Relaxed point defects in InSe (P63/mmc)

Each is one defect in a periodic cell, named by the atoms that it adds and removes. Nearby atoms may have rearranged, and its site needn't be the most stable one. Unless it was free, the lattice is the bulk crystal's, which may come from another functional.

Ni in place of one In atom (In27NiSe28, charge -1, atomic moments summing to 1.7 μB), loosely relaxed in r2SCAN+rVV10:
56
Lattice="-8.0333 6.9571 0 -10.0416 -3.4785 0 -2.0083 3.4785 16.9305" pbc="T T T"
Se -14.1 1.192 1.582
Se -6.026 1.159 1.576
Se -12.053 4.615 1.57
Se -8.067 4.64 1.587
Se -8.141 -2.205 1.724
Se -10.032 0.989 1.748
Se -2.015 1.212 1.67
Ni -10.132 -1.229 2.53
In -12.042 2.284 2.847
In -6.02 -1.161 2.853
In -8.038 2.298 2.854
In -16.113 2.371 2.852
In -4.046 2.352 2.867
In -10.067 5.819 2.859
In -10.046 -1.154 5.119
In -16.077 2.339 5.634
In -12.049 2.324 5.632
In -8.033 2.327 5.636
In -4.025 2.327 5.646
In -14.051 5.791 5.634
In -10.062 5.815 5.646
Se -10.046 1.06 6.764
Se -1.941 1.223 6.785
Se -16.161 4.71 6.768
Se -14.078 1.178 6.914
Se -6.028 1.155 6.918
Se -12.056 4.633 6.933
Se -8.049 4.648 6.914
Se -12.028 2.313 10.04
Se -8.022 2.317 10.049
Se -3.999 2.315 10.047
Se -18.059 5.796 10.037
Se -14.051 5.794 10.049
Se -10.029 5.803 10.046
Se -6.012 5.803 10.042
In -14.048 1.161 11.308
In -10.031 1.151 11.319
In -6.015 1.158 11.32
In -16.064 4.64 11.323
In -12.04 4.635 11.31
In -8.024 4.641 11.314
In -10.024 8.123 11.321
In -10.029 1.154 14.108
In -16.051 4.635 14.112
In -12.032 4.627 14.1
In -8.021 4.633 14.105
In -4.002 4.635 14.099
In -14.043 8.108 14.111
In -10.028 8.111 14.112
Se -12.033 2.312 15.375
Se -8.016 2.312 15.377
Se -18.057 5.794 15.383
Se -14.03 5.786 15.379
Se -10.025 5.788 15.379
Se -6.006 5.79 15.373
Se -12.032 9.275 15.376

Ni in place of one In atom (In27NiSe28, charge +1, atomic moments summing to 1.6 μB), loosely relaxed in r2SCAN+rVV10:
56
Lattice="-8.0333 6.9571 0 -10.0416 -3.4785 0 -2.0083 3.4785 16.9305" pbc="T T T"
Se -14.091 1.216 1.536
Se -5.99 1.177 1.521
Se -12.037 4.635 1.51
Se -8.052 4.646 1.527
Se -8.138 -2.184 1.815
Se -10.031 0.996 1.864
Se -1.911 1.248 1.901
Ni -10.05 -1.178 2.572
In -5.946 -1.106 2.84
In -7.962 2.341 2.839
In -16.114 2.321 2.851
In -12.103 2.351 2.85
In -4.088 2.418 2.868
In -10.045 5.717 2.872
In -10.062 -1.15 5.167
In -12.125 2.372 5.63
In -7.984 2.356 5.627
In -4.088 2.367 5.648
In -14 5.829 5.617
In -6.052 5.753 5.63
In -10.068 5.723 5.657
Se -10.061 1.064 6.636
Se -1.941 1.217 6.648
Se -16.172 4.72 6.638
Se -14.093 1.187 6.952
Se -6.03 1.153 6.952
Se -12.08 4.641 6.983
Se -8.053 4.633 6.964
Se -12.026 2.305 10.031
Se -4 2.299 10.048
Se -18.064 5.787 10.03
Se -8.025 2.307 10.057
Se -14.055 5.784 10.052
Se -10.031 5.796 10.056
Se -6.016 5.793 10.051
In -10.039 1.137 11.314
In -6.017 1.147 11.317
In -14.043 1.152 11.298
In -16.073 4.634 11.321
In -12.045 4.62 11.306
In -8.028 4.63 11.318
In -10.023 8.117 11.322
In -10.051 1.143 14.102
In -16.059 4.626 14.111
In -12.048 4.61 14.097
In -8.026 4.623 14.115
In -4.004 4.631 14.088
In -14.051 8.099 14.112
In -10.039 8.106 14.114
Se -12.045 2.303 15.381
Se -8.034 2.295 15.364
Se -18.065 5.785 15.376
Se -14.039 5.777 15.373
Se -10.041 5.775 15.366
Se -6.004 5.78 15.368
Se -12.044 9.277 15.368

Ni in place of one In atom (In27NiSe28, charge -3), loosely relaxed in r2SCAN+rVV10:
56
Lattice="-8.0333 6.9571 0 -10.0416 -3.4785 0 -2.0083 3.4785 16.9305" pbc="T T T"
Se -10.093 1.058 1.59
Se -14.077 1.154 1.618
Se -6.079 1.167 1.602
Se -12.11 4.63 1.59
Se -8.063 4.623 1.626
Se -8.276 -2.252 1.716
Se -1.904 1.217 1.679
Ni -10.118 -1.063 2.501
In -6.153 -1.205 2.802
In -8.148 2.242 2.846
In -12.005 2.259 2.849
In -3.973 2.264 2.834
In -16.099 2.375 2.846
In -10.087 5.849 2.815
In -10.097 -1.059 5.011
In -12.03 2.297 5.644
In -8.094 2.28 5.64
In -4.007 2.304 5.616
In -14.126 5.786 5.589
In -10.08 5.812 5.602
In -6.05 5.818 5.627
Se -1.953 1.187 6.796
Se -16.206 4.698 6.769
Se -10.07 1.104 6.912
Se -6.041 1.15 6.901
Se -14.085 1.159 6.911
Se -12.105 4.648 6.891
Se -8.071 4.63 6.893
Se -12.027 2.334 10.04
Se -6.027 5.812 10.033
Se -8.013 2.323 10.056
Se -3.979 2.32 10.081
Se -18.051 5.791 10.064
Se -14.055 5.811 10.089
Se -10.04 5.812 10.072
In -14.053 1.19 11.309
In -10.03 1.162 11.311
In -8.022 4.648 11.33
In -6.009 1.185 11.357
In -16.061 4.633 11.367
In -12.05 4.643 11.351
In -10.014 8.124 11.372
In -10.035 1.163 14.102
In -3.999 4.645 14.099
In -12.023 4.651 14.142
In -7.995 4.66 14.122
In -16.049 4.686 14.166
In -14.048 8.107 14.15
In -10.035 8.134 14.167
Se -12.029 2.316 15.384
Se -8.031 2.327 15.382
Se -18.073 5.832 15.435
Se -14.008 5.793 15.445
Se -10 5.793 15.413
Se -5.978 5.812 15.392
Se -12.053 9.305 15.417

Ni in place of one In atom (In27NiSe28, charge -2, atomic moments summing to 0.9 μB), loosely relaxed in r2SCAN+rVV10:
56
Lattice="-8.0333 6.9571 0 -10.0416 -3.4785 0 -2.0083 3.4785 16.9305" pbc="T T T"
Se -14.088 1.157 1.598
Se -6.073 1.171 1.596
Se -12.095 4.637 1.584
Se -8.067 4.631 1.596
Se -8.177 -2.285 1.671
Se -10.094 1.075 1.69
Se -1.958 1.192 1.674
Ni -10.084 -1.132 2.498
In -6.118 -1.186 2.818
In -3.995 2.293 2.838
In -16.107 2.358 2.843
In -10.071 5.831 2.83
In -12.054 2.297 2.858
In -8.109 2.281 2.855
In -10.08 -1.134 5.058
In -12.056 2.317 5.644
In -8.09 2.311 5.639
In -4.023 2.309 5.622
In -16.091 2.358 5.629
In -14.116 5.791 5.608
In -10.074 5.832 5.621
Se -10.079 1.079 6.837
Se -1.964 1.214 6.814
Se -16.186 4.704 6.804
Se -14.097 1.161 6.907
Se -6.057 1.161 6.9
Se -12.091 4.655 6.904
Se -8.066 4.65 6.9
Se -12.032 2.331 10.058
Se -8.017 2.326 10.065
Se -4.001 2.333 10.071
Se -18.061 5.806 10.054
Se -14.05 5.809 10.066
Se -10.031 5.812 10.063
Se -6.014 5.813 10.06
In -14.048 1.18 11.335
In -10.033 1.165 11.333
In -6.014 1.171 11.343
In -16.064 4.652 11.341
In -12.043 4.65 11.335
In -8.026 4.651 11.333
In -10.026 8.131 11.341
In -10.033 1.164 14.127
In -16.059 4.645 14.134
In -12.034 4.637 14.127
In -8.019 4.643 14.126
In -3.999 4.645 14.128
In -14.043 8.121 14.135
In -10.025 8.124 14.134
Se -12.03 2.322 15.405
Se -8.019 2.322 15.398
Se -18.058 5.808 15.411
Se -14.036 5.795 15.398
Se -10.023 5.8 15.399
Se -6.004 5.799 15.4
Se -12.029 9.283 15.404

Ni in place of one In atom (In27NiSe28, atomic moments summing to 0.9 μB), loosely relaxed in r2SCAN+rVV10:
56
Lattice="-8.0333 6.9571 0 -10.0416 -3.4785 0 -2.0083 3.4785 16.9305" pbc="T T T"
Se -14.109 1.203 1.535
Se -6.015 1.166 1.523
Se -12.03 4.63 1.519
Se -8.057 4.65 1.545
Se -8.071 -2.184 1.871
Se -10.056 0.954 1.906
Se -2.009 1.259 1.879
Ni -10.069 -1.284 2.518
In -12.109 2.333 2.839
In -7.995 2.321 2.829
In -5.903 -1.1 2.876
In -16.103 2.316 2.862
In -4.139 2.415 2.884
In -10.052 5.751 2.868
In -10.05 -1.153 5.074
In -12.123 2.372 5.619
In -7.975 2.357 5.611
In -10.061 5.731 5.644
In -13.982 5.839 5.643
In -6.043 5.755 5.638
In -4.094 2.377 5.655
Se -10.056 1.043 6.595
Se -1.924 1.233 6.616
Se -16.177 4.733 6.618
Se -14.082 1.196 6.966
Se -6.031 1.163 6.969
Se -12.058 4.634 6.988
Se -8.05 4.634 6.958
Se -12.024 2.304 10.037
Se -8.031 2.309 10.047
Se -3.999 2.302 10.046
Se -18.063 5.789 10.029
Se -10.033 5.803 10.047
Se -6.018 5.8 10.046
Se -14.057 5.783 10.05
In -10.034 1.139 11.324
In -14.048 1.155 11.302
In -6.022 1.151 11.316
In -16.073 4.637 11.329
In -12.042 4.626 11.309
In -8.031 4.633 11.315
In -10.023 8.119 11.328
In -10.041 1.153 14.11
In -16.057 4.629 14.116
In -12.037 4.616 14.098
In -8.025 4.628 14.106
In -4.002 4.637 14.092
In -14.048 8.106 14.107
In -10.033 8.109 14.116
Se -12.041 2.307 15.389
Se -8.024 2.307 15.376
Se -18.062 5.793 15.385
Se -14.032 5.782 15.376
Se -10.033 5.781 15.379
Se -6.006 5.782 15.376
Se -12.038 9.28 15.374
